Relaxed structures from a DFT study of a (101) superlattice of rutile TiO2 and HfO2; 2 and 1 cation planes in turn, stress-free

They can include metastable forms, forms that only their symmetry keeps from distorting, and reference structures, such as a clean host or a free molecule. Many lattices were held, and may come from another functional. Learned potentials proposed many of the starting structures, and made any amorphous part.

A crystal, started in the rutile structure (HfTi2O6), relaxed in PBEsol with the lattice free:
{"group": "P2_1/c", "cell": {"a": 7.641, "b": 4.679, "c": 5.578, "beta": 94.4}, "sites": [["Hf", "2c", 0, 0, 0.5], ["O", "4e", 0.1126, 0.1796, 0.8118], ["O", "4e", 0.2447, 0.7026, 0.0487], ["O", "4e", 0.4361, 0.198, 0.1305], ["Ti", "4e", 0.3435, 0.5049, 0.3226]]}

A crystal, started in the rutile structure (HfTi2O6), relaxed in r2SCAN+rVV10 with the lattice free:
{"group": "P2_1/c", "cell": {"a": 7.649, "b": 4.672, "c": 5.572, "beta": 94.12}, "sites": [["Hf", "2c", 0, 0, 0.5], ["O", "4e", 0.1121, 0.179, 0.812], ["O", "4e", 0.2445, 0.7027, 0.048], ["O", "4e", 0.4358, 0.1977, 0.1306], ["Ti", "4e", 0.343, 0.5057, 0.325]]}

A crystal, started in the rutile structure (HfTi2O6), relaxed in LDA with the lattice free:
{"group": "P2_1/c", "cell": {"a": 7.584, "b": 4.643, "c": 5.526, "beta": 94.25}, "sites": [["Hf", "2c", 0, 0, 0.5], ["O", "4e", 0.1126, 0.1783, 0.813], ["O", "4e", 0.2451, 0.7029, 0.0475], ["O", "4e", 0.4351, 0.1975, 0.1302], ["Ti", "4e", 0.3431, 0.5062, 0.3273]]}
